CdB2GeO6 (R-3)

This crystal was derived from MgB2GeO6 (R-3; itself a constructed crystal) by replacing Mg by Cd.

We optimised the atoms and lattice with plane-wave r2SCAN in our DFT code, keeping the symmetry. We then ran the hybrid HSE06 (our DFT code) and RPA@r2SCAN (VASP) on the result. For comparison we relaxed it with PBEsol (our DFT code).

Computing times, on virtual CPUs of a shared AMD EPYC server
Method | k-points | One run
r2SCAN (our DFT code) | 7×7×7 | 48 s on 1 CPU
PBEsol (our DFT code) | 7×7×7 | 32 s on 1 CPU
r2SCAN (our DFT code, second run) | 7×7×7 | 26 s on 1 CPU
rMGGAC (VASP) | 7×7×7 | not given
B1WC (VASP) | 4×4×4 | not given
HSE06 (our DFT code) | 4×4×4 | 50 s on 1 CPU
RPA@r2SCAN (VASP) | n/a | not given
HSE06+BSE (VASP) | 6×6×6 | not given
One run is the wall time to compute the 10-atom cell from scratch, at fixed geometry with those k-points, plus any analysis of its bands, orbitals and charges, which differs between methods. The time of a method with +BSE in its name includes its semilocal bands and screening, but not the run whose gap it borrows. The RPA's time for a cell covers about twenty starts of its program, on the primitive cell and several k-meshes, which count as one run.

The RPA's numerical error is about 5 meV per atom in a crystal with a clear gap and 15 in one without, or at times three times that, so it doesn't resolve smaller differences.

Property | Method and value
Band gap (eV) | r2SCAN gives 4.23, HSE06 gives 5.43, PBEsol gives 3.47
Formation energy (eV/atom) | r2SCAN gives −2.138, PBEsol gives −2.005, RPA@r2SCAN gives −2.172
Volume per atom (Å³) | r2SCAN gives 9.69, PBEsol gives 9.70
Mean static permittivity | r2SCAN gives 9.2, PBEsol gives 10.0
Bulk modulus (GPa) | PBEsol gives 159
Harmonic-mean electron mass (m_e) | r2SCAN gives 0.482, PBEsol gives 0.480
Long-wavelength refractive index | r2SCAN gives 1.85, PBEsol gives 1.93

In r2SCAN the gap is indirect; the valence edge is mainly O p; the conduction edge is mainly Cd s and O s. Excitons were added by the Bethe-Salpeter equation (HSE06+BSE, in VASP), on PBEsol bands moved rigidly to the gap of HSE06. The equation's k-mesh and limited bands can put its refractive index 5% off, or 10% near the absorption edge. HSE06's gap is often 1 to 3 eV too narrow in a wide-gap crystal, and about 1 eV in a thin film, which puts the excitons too low by as much, and an index up to 15% too high. In HSE06+BSE, the mean refractive index at 589 nm is 1.93.

At 0 K, r2SCAN finds no imaginary vibration at the zone centre.

data_CdB2GeO6
_symmetry_space_group_name_H-M 'R-3'
_symmetry_Int_Tables_number 148
_cell_length_a 4.696
_cell_length_b 4.696
_cell_length_c 15.23
_cell_angle_alpha 90
_cell_angle_beta 90
_cell_angle_gamma 120
loop_
_atom_site_label
_atom_site_fract_x
_atom_site_fract_y
_atom_site_fract_z
B1 0 0 0.2359
O1 0.0434 0.312 0.2391
Cd1 0 0 0
Ge1 0 0 0.5

Cd has 6 O at 2.32 Å; Ge has 6 O at 1.89 Å; B has 3 O at 1.38 Å.